CsGaF4 (I-4m2)

The formula and the starting structure were drawn at random, so another structure may well be more stable.

Method
PBE: plane-wave DFT (our DFT code), gave the structure
G0W0@PBE: many-body GW (VASP), at the PBE geometry
PET-MAD-S 1.6: machine-learned potential, relaxed for itself
r2SCAN: meta-GGA DFT (our DFT code), relaxed for itself

Computing times, on virtual CPUs of a shared Intel Xeon (Granite Rapids) server
Method | k-points | One run
PBE (our DFT code) | 7×7×7 | 46 s on 1 CPU
r2SCAN (our DFT code) | 7×7×7 | 21 s on 1 CPU
HSE06@PBE (GPAW) | 4×4×4 | not given
G0W0@PBE (VASP) | 3×3×3 | not given
PET-MAD-S 1.6 | n/a | under 1 s on 1 CPU
One run is the wall time to compute the 6-atom cell from scratch, at fixed geometry with those k-points, plus any analysis of its bands, orbitals and charges, which differs between methods.

The G0W0@PBE gap is rough, as its k-mesh is coarse.

Structure
Tetragonal, I-4m2 (No. 119), with a = 7.904 Å, c = 4.194 Å
F 8i (0.195, 0, 0.277)
Ga 2b (0, 0, 1/2)
Cs 2c (0, 1/2, 1/4)

Cs has 8 F at 3.12 to 3.27 Å; Ga has 4 F at 1.80 Å.

Stability
At 0 K, PBE finds it unstable, with imaginary vibration at the zone centre (down to 29i cm⁻¹).

Properties
Band gap (eV): PBE gives 5.62, G0W0@PBE gives 9.65, r2SCAN gives 6.65
Formation energy (eV/atom): PBE gives −2.687, PET-MAD-S 1.6 gives −2.934, r2SCAN gives −2.912
Volume per atom (Å³): PBE gives 21.83, PET-MAD-S 1.6 gives 19.78, r2SCAN gives 19.85
Mean static permittivity: PBE gives 6.5, r2SCAN gives 5.5
Bulk modulus (GPa): PBE gives 12, PET-MAD-S 1.6 gives 20, r2SCAN gives 19
Harmonic-mean electron mass (m_e): PBE gives 0.622, r2SCAN gives 0.595
Harmonic-mean hole mass (m_e): PBE gives 6.55, r2SCAN gives 5.62
Long-wavelength refractive index: PBE gives 1.41, r2SCAN gives 1.42

In PBE the gap is direct; the valence edge is mainly F p. RevPBE in the program GPAW disagrees on the volume per atom, giving 23.78 Å³.